Relaxed surfaces of AgNiO2 (R-3m)

Miller indices refer to the conventional cell with roughly a = 2.9 Å, c = 18.4 Å. A slab's termination, or an adsorbate's site, needn't be the most stable one. Unless it was free, the lattice is the bulk crystal's, which may come from another functional.

A (01-12) slab (4 Ag, 4 Ni and 8 O atoms, net moment 3.9 μB), relaxed in RPBE:
16
Lattice="3.002 0 0 0 6.457 0 0 0 23.0603" pbc="T T F"
O 0 3.045 7.251
Ag 0 5.124 7.676
Ni 1.501 1.977 7.784
O 0 0.767 8.179
O 1.501 2.311 9.799
Ag 1.501 4.398 10.244
Ni 0 1.151 10.255
O 1.501 0.002 10.776
O 0 1.57 12.284
Ni 1.501 0.421 12.805
Ag 0 3.631 12.817
O 0 5.718 13.261
O 1.501 0.805 14.882
Ni 0 6.052 15.276
Ag 1.501 2.905 15.385
O 1.501 4.984 15.809

A (01-12) slab with O added as an adsorbate (8 Ag, 8 Ni and 17 O atoms, net moment 7.7 μB), relaxed in RPBE with the first 16 atoms held:
33
Lattice="6.0041 0 0 0 6.457 0 0 0 23.0603" pbc="T T F"
O 0 3.045 6.001
O 3.002 3.045 6.001
Ag 0 5.124 6.426
Ag 3.002 5.124 6.426
Ni 1.501 1.977 6.534
Ni 4.503 1.977 6.534
O 0 0.767 6.929
O 3.002 0.767 6.929
O 1.501 2.311 8.549
O 4.503 2.311 8.549
Ni 0 1.151 9.005
Ni 3.002 1.151 9.005
Ag 1.501 4.398 8.994
Ag 4.503 4.398 8.994
O 1.501 0.002 9.526
O 4.503 0.002 9.526
O 0.014 1.567 10.997
O 2.996 1.579 11.01
Ni 4.497 0.427 11.524
Ag 2.971 3.649 11.543
Ag 5.995 3.633 11.525
Ni 1.504 0.407 11.553
O 5.992 5.707 12.017
O 2.994 5.716 12.058
O 4.515 0.978 13.451
O 1.485 0.769 13.626
Ag 4.401 3.073 14.047
Ni 5.902 6.155 14.029
Ag 1.323 2.804 14.117
Ni 3.073 6.235 14.127
O 4.481 5.162 14.606
O 0.937 4.807 14.824
O 2.118 5.307 15.364

A (01-12) slab (8 Ag, 8 Ni and 16 O atoms, net moment 7.8 μB), relaxed in RPBE with the first 16 atoms held:
32
Lattice="6.0041 0 0 0 6.457 0 0 0 23.0603" pbc="T T F"
O 0 3.045 6.001
O 3.002 3.045 6.001
Ag 0 5.124 6.426
Ag 3.002 5.124 6.426
Ni 1.501 1.977 6.534
Ni 4.503 1.977 6.534
O 0 0.767 6.929
O 3.002 0.767 6.929
O 1.501 2.311 8.549
O 4.503 2.311 8.549
Ni 0 1.151 9.005
Ni 3.002 1.151 9.005
Ag 1.501 4.398 8.994
Ag 4.503 4.398 8.994
O 1.501 0.002 9.526
O 4.503 0.002 9.526
O 0 1.571 11.034
O 3.002 1.571 11.033
Ni 1.501 0.422 11.554
Ni 4.503 0.422 11.554
Ag 0 3.633 11.562
Ag 3.002 3.633 11.562
O 0 5.719 12.008
O 3.002 5.719 12.007
O 1.501 0.803 13.63
O 4.503 0.803 13.63
Ni 0 6.052 14.022
Ni 3.002 6.051 14.022
Ag 1.502 2.905 14.127
Ag 4.502 2.905 14.127
O 1.502 4.983 14.554
O 4.502 4.983 14.554

A (01-12) slab with O2H added as an adsorbate (8 Ag, 1 H, 8 Ni and 18 O atoms, net moment 6.8 μB), relaxed in RPBE with the first 16 atoms held:
35
Lattice="6.0041 0 0 0 6.457 0 0 0 23.0603" pbc="T T F"
O 0 3.045 6.001
O 3.002 3.045 6.001
Ag 0 5.124 6.426
Ag 3.002 5.124 6.426
Ni 1.501 1.977 6.534
Ni 4.503 1.977 6.534
O 0 0.767 6.929
O 3.002 0.767 6.929
O 1.501 2.311 8.549
O 4.503 2.311 8.549
Ni 0 1.151 9.005
Ni 3.002 1.151 9.005
Ag 1.501 4.398 8.994
Ag 4.503 4.398 8.994
O 1.501 0.002 9.526
O 4.503 0.002 9.526
O 6.002 1.547 11.033
O 3.009 1.575 10.991
Ni 1.498 0.405 11.522
Ni 4.502 0.405 11.521
Ag 3.001 3.625 11.522
Ag 6 3.615 11.567
O 3 5.709 11.938
O 5.993 5.683 12.081
O 1.513 0.816 13.504
O 4.479 0.815 13.498
Ni 2.995 6.064 13.944
Ni 5.991 6.12 14.035
Ag 1.505 2.911 14.074
Ag 4.482 2.913 14.061
O 1.534 4.989 14.469
O 4.466 4.986 14.49
O 0.106 0.346 15.799
O 4.861 0.603 16.417
H 4.617 6.173 16.759
